Relaxed point defects in ScAsSe (P4/nmm)

Each is one defect in a periodic cell, named by the atoms that it adds and removes. Nearby atoms may have rearranged, and its site needn't be the most stable one. Unless it was free, the lattice is the bulk crystal's, which may come from another functional.

One Se vacancy (As16Sc16Se15), relaxed in r2SCAN:
47
Lattice="-7.5076 -7.5076 0 0 7.5076 8.332 -15.0151 15.0151 16.664" pbc="T T T"
Sc -6.569 -2.821 2.291
Sc -2.81 0.938 2.291
Se -4.691 -0.939 3.118
Se -0.866 2.743 3.188
Se -10.323 -2.815 5.203
Se -6.569 0.938 5.18
Sc -8.422 -0.914 6.053
Sc -4.716 2.791 6.053
As -12.221 0.938 8.258
As -8.458 0.938 8.306
As -6.569 2.827 8.306
As -6.569 6.59 8.258
As -10.302 2.815 8.355
As -8.446 4.672 8.355
As -4.692 4.672 8.355
As -2.795 6.569 8.355
Sc -6.569 8.446 10.548
Sc -14.077 4.698 10.623
Sc -10.323 4.692 10.635
Sc -10.328 8.446 10.623
Se -15.954 2.816 11.45
Se -12.199 2.816 11.45
Se -8.447 6.568 11.45
Se -12.272 6.641 11.52
Se -17.83 4.692 13.535
Se -14.077 4.721 13.542
Se -10.352 8.446 13.542
Sc -16.08 6.443 14.433
Sc -12.073 6.443 14.433
Sc -8.422 10.299 14.385
Sc -12.073 10.449 14.433
As -19.695 8.446 16.638
As -15.933 8.446 16.59
As -14.077 10.302 16.59
As -14.077 14.065 16.638
As -17.851 10.323 16.687
As -15.954 12.22 16.687
As -12.2 12.22 16.687
As -10.343 14.077 16.687
Sc -14.077 15.954 18.792
Sc -17.83 12.2 18.967
Se -15.882 14.149 19.852
Se -12.272 17.758 19.852
Se -17.802 15.954 21.874
Se -14.077 19.679 21.874
Sc -19.732 14.101 22.717
Sc -16.08 17.957 22.765
